Relaxed crystal structures

PbBiSe2Br (C2/m), relaxed in r2SCAN+rVV10:
{"group": "C2/m", "cell": {"a": 14.133, "b": 4.189, "c": 10.566, "beta": 92.12}, "sites": [["Pb", "2a", 0, 0, 0], ["Pb", "2c", 0, 0, 0.5], ["Bi", "4i", 0.2739, 0, 0.3133], ["Se", "4i", 0.1021, 0, 0.7531], ["Se", "4i", 0.3515, 0, 0.557], ["Br", "4i", 0.3607, 0, 0.9039]]}

Re3Se2Br5 (R3), relaxed in r2SCAN+rVV10:
{"group": "R3", "cell": {"a": 9.756, "c": 21.635}, "sites": [["Re", "9b", 0.1486, -0.0103, 0.0495], ["Re", "9b", -0.1485, 0.011, -0.0488], ["Se", "3a", 0, 0, 0.143], ["Se", "9b", 0.2868, -0.0217, -0.0471], ["Br", "3a", 0, 0, -0.1455], ["Br", "9b", -0.2955, 0.0203, 0.0491], ["Br", "9b", 0.3528, -0.0238, 0.1159], ["Br", "9b", -0.349, 0.0274, -0.1157]]}

LuSeBr (Pmmn), relaxed in r2SCAN+rVV10:
{"group": "Pmmn", "origin": 2, "cell": {"a": 3.986, "b": 5.524, "c": 7.902}, "sites": [["Lu", "2a", 0.25, 0.25, 0.1399], ["Se", "2b", 0.25, 0.75, 0.109], ["Br", "2b", 0.75, 0.25, 0.3793]]}

AcSeBr (P21/c), relaxed in r2SCAN+rVV10:
{"group": "P2_1/c", "cell": {"a": 7.477, "b": 7.608, "c": 7.564, "beta": 100.26}, "sites": [["Ac", "4e", 0.3098, 0.04, 0.2081], ["Se", "4e", 0.4403, 0.7579, 0.4898], ["Br", "4e", 0.0772, 0.3656, 0.3097]]}

Ra2SeBr2 (P-3m1), relaxed in r2SCAN+rVV10:
{"group": "P-3m1", "cell": {"a": 5.189, "c": 8.475}, "sites": [["Ra", "2d", "1/3", "2/3", 0.2119], ["Se", "1a", 0, 0, 0], ["Br", "2d", "1/3", "2/3", 0.6289]]}

FrAcSeBr2 (Pnma), relaxed in r2SCAN+rVV10:
{"group": "Pnma", "cell": {"a": 12.182, "b": 4.792, "c": 12.885}, "sites": [["Ac", "4c", 0.9949, 0.25, 0.342], ["Fr", "4c", 0.3227, 0.25, 0.5003], ["Se", "4c", 0.8929, 0.25, 0.5571], ["Br", "4c", 0.0469, 0.25, 0.8194], ["Br", "4c", 0.2306, 0.25, 0.2131]]}

Ra2SeBr2 (Pnma), relaxed in r2SCAN+rVV10:
{"group": "Pnma", "cell": {"a": 13.018, "b": 4.662, "c": 12.544}, "sites": [["Ra", "4c", 0.9954, 0.25, 0.3279], ["Ra", "4c", 0.298, 0.25, 0.5002], ["Se", "4c", 0.8725, 0.25, 0.5558], ["Br", "4c", 0.0415, 0.25, 0.8761], ["Br", "4c", 0.2316, 0.25, 0.2064]]}

RbLuSeBr2 (Pnma), relaxed in r2SCAN+rVV10:
{"group": "Pnma", "cell": {"a": 7.762, "b": 10.607, "c": 7.68}, "sites": [["Rb", "4c", 0.0444, 0.25, 1.0051], ["Lu", "4b", 0, 0, 0.5], ["Se", "4c", 0.495, 0.25, 0.0478], ["Br", "8d", 0.2963, 0.0305, 0.7028]]}

RaLu2Se2Br4 (P21/m), relaxed in r2SCAN+rVV10:
{"group": "P2_1/m", "cell": {"a": 9.244, "b": 4.179, "c": 15.12, "beta": 91.72}, "sites": [["Ra", "2e", 0.3838, 0.25, 0.8064], ["Lu", "2e", 0.1435, 0.25, 0.0634], ["Lu", "2e", 0.6742, 0.25, 0.4669], ["Se", "2e", 0.0274, 0.25, 0.8918], ["Se", "2e", 0.4933, 0.25, 0.6055], ["Br", "2e", 0.33, 0.25, 0.204], ["Br", "2e", 0.8221, 0.25, 0.3057], ["Br", "2e", 0.6637, 0.25, 1.0067], ["Br", "2e", 0.1586, 0.25, 0.4628]]}

CsLuSeBr2 (Pnma), relaxed in r2SCAN+rVV10:
{"group": "Pnma", "cell": {"a": 9.642, "b": 4.141, "c": 16.452}, "sites": [["Cs", "4c", 0.4124, 0.25, 0.825], ["Lu", "4c", 0.14, 0.25, 0.0549], ["Se", "4c", 0.0302, 0.25, 0.8993], ["Br", "4c", 0.2884, 0.25, 0.1971], ["Br", "4c", 0.171, 0.25, 0.5026]]}
